Relaxed structures from a DFT study of N on C's site next to a vacancy of C in SiC (P63mc); 4H polytype, on the C site with 4 Si at 1.89 Å and the C site with 4 Si at 1.88 to 1.90 Å

They can include metastable forms, forms that only their symmetry keeps from distorting, and reference structures, such as a clean host or a free molecule. Many lattices were held, and may come from another functional. Learned potentials proposed many of the starting structures, and made any amorphous part.

A supercell with the defect (78 C, 1 N and 80 Si atoms, charge -1), relaxed in r2SCAN:
159
Lattice="-6.1558 10.6622 0 7.6948 -2.6655 -10.0772 -12.3116 -5.3311 0" pbc="T T T"
Si -7.69 -2.654 -10.073
Si 1.537 -2.668 -10.071
Si 4.611 -2.68 -10.067
Si -0.005 0 -10.071
Si 3.079 0.004 -10.069
Si 6.155 -0.005 -10.074
Si -1.583 2.649 -10.056
Si -10.765 2.662 -10.075
Si 1.527 2.67 -10.07
Si -3.114 5.3 -10.056
Si -0.013 5.321 -10.066
C -6.158 -5.337 -8.189
C -3.082 -5.326 -8.191
C -4.615 -2.673 -8.191
C -1.538 -2.664 -8.19
C 1.541 -2.657 -8.185
C 4.614 -2.686 -8.183
C -7.678 -2.625 -8.186
C -3.042 -0.07 -8.197
C -9.205 0.02 -8.198
C 0.003 0.001 -8.184
C 3.085 0.014 -8.185
C -6.064 0.075 -8.227
C -1.616 2.64 -8.17
C -10.735 2.66 -8.187
C -7.581 2.709 -8.225
C 1.525 2.674 -8.184
C -3.139 5.275 -8.171
C -0.015 5.316 -8.18
C -6.197 5.4 -8.197
Si -5.515 2.148 -8.008
Si -4.609 -6.221 -7.567
Si -3.077 -3.553 -7.562
Si -6.153 -3.548 -7.568
Si -0.009 -3.534 -7.559
Si -4.611 -0.883 -7.578
Si -1.53 -0.905 -7.558
Si 1.544 -0.879 -7.559
Si 4.615 -0.896 -7.564
Si -7.619 -0.799 -7.583
Si -9.121 1.802 -7.583
Si -0.035 1.778 -7.553
Si 3.085 1.804 -7.563
Si -7.686 4.448 -7.578
Si 1.552 4.457 -7.563
Si -3.098 7.075 -7.556
Si 0.019 7.099 -7.562
Si -3.193 1.671 -7.517
Si -4.766 4.396 -7.517
Si -1.582 4.416 -7.549
C -7.694 -6.221 -5.674
C -3.077 -3.552 -5.661
C -9.225 -3.535 -5.672
C -6.152 -3.548 -5.674
C -10.761 -0.879 -5.668
C -4.62 -0.864 -5.664
C -1.539 -0.891 -5.657
C 1.54 -0.882 -5.668
C -7.661 -0.838 -5.681
C -12.295 1.775 -5.671
C -9.176 1.786 -5.681
C -0.007 1.781 -5.658
C -10.765 4.443 -5.674
C -7.676 4.431 -5.664
C -1.55 4.436 -5.653
C -6.158 7.114 -5.657
C -3.083 7.099 -5.665
C -3.09 1.759 -5.608
C -4.64 4.443 -5.609
N -6.132 1.792 -5.438
Si -6.151 -5.33 -5.056
Si -7.679 -2.633 -5.063
Si -9.215 0.013 -5.054
Si 3.081 0.008 -5.055
Si -10.74 2.663 -5.064
Si -1.536 7.99 -5.056
Si -10.771 -2.657 -5.046
Si -4.62 -2.656 -5.039
Si -1.54 -2.665 -5.03
Si -6.138 0.046 -5.027
Si -3.073 -0.007 -5.016
Si -0.002 0.001 -5.038
Si -7.647 2.661 -5.027
Si -4.628 2.66 -5
Si -1.55 2.658 -5.023
Si -9.228 5.325 -5.039
Si -6.159 5.342 -5.017
Si -3.091 5.326 -5.025
Si 0.001 5.328 -5.046
Si -4.617 8 -5.039
C -9.241 -5.33 -3.177
C -10.773 -2.663 -3.159
C -7.692 -2.646 -3.183
C -12.31 -0.003 -3.158
C -9.227 0.004 -3.162
C -13.855 2.658 -3.177
C -10.756 2.657 -3.183
C -12.319 5.326 -3.177
C -4.618 7.998 -3.15
C -4.623 -2.673 -3.146
C -6.149 0.001 -3.139
C -3.08 -0.014 -3.127
C -0.003 -0.003 -3.15
C -7.69 2.672 -3.139
C -4.609 2.669 -3.116
C -1.538 2.663 -3.134
C -9.242 5.329 -3.146
C -6.166 5.337 -3.128
C -3.079 5.331 -3.139
C -7.702 7.992 -3.138
Si -7.707 -4.426 -2.567
Si -12.304 3.534 -2.567
Si -10.773 -4.443 -2.526
Si -12.31 -1.778 -2.517
Si -9.232 -1.773 -2.532
Si -6.157 -1.776 -2.518
Si -3.087 -1.79 -2.501
Si -13.849 0.887 -2.523
Si -10.769 0.886 -2.532
Si -7.691 0.891 -2.514
Si -4.612 0.888 -2.498
Si -1.54 0.883 -2.508
Si -15.383 3.558 -2.53
Si -9.234 3.551 -2.518
Si -6.153 3.558 -2.5
Si -3.073 3.557 -2.501
Si -10.793 6.207 -2.514
Si -7.708 6.216 -2.501
Si -4.619 6.222 -2.511
Si -6.159 8.882 -2.514
C -12.301 3.506 -0.713
C -13.886 6.253 -0.714
C -10.78 -4.443 -0.638
C -12.313 -1.781 -0.625
C -9.24 -1.772 -0.638
C -6.164 -1.777 -0.624
C -13.85 0.883 -0.636
C -10.771 0.879 -0.637
C -7.695 0.889 -0.62
C -4.617 0.887 -0.608
C -1.543 0.878 -0.613
C -9.239 3.546 -0.624
C -15.377 3.562 -0.639
C -6.158 3.556 -0.61
C -3.076 3.558 -0.61
C -10.821 6.191 -0.604
C -7.723 6.209 -0.607
C -4.622 6.224 -0.618
C -9.256 8.864 -0.605
C -6.162 8.879 -0.619
Si -12.415 5.271 -0.058
Si -10.773 -2.668 -0.004
Si -7.706 -2.662 -0.009
Si -12.313 -0.002 -0.004
Si -9.237 -0.001 0
Si -16.915 2.677 -0.004
Si -13.827 2.668 -0.013
Si -10.777 2.653 -0.01
Si -15.375 5.35 -0.013
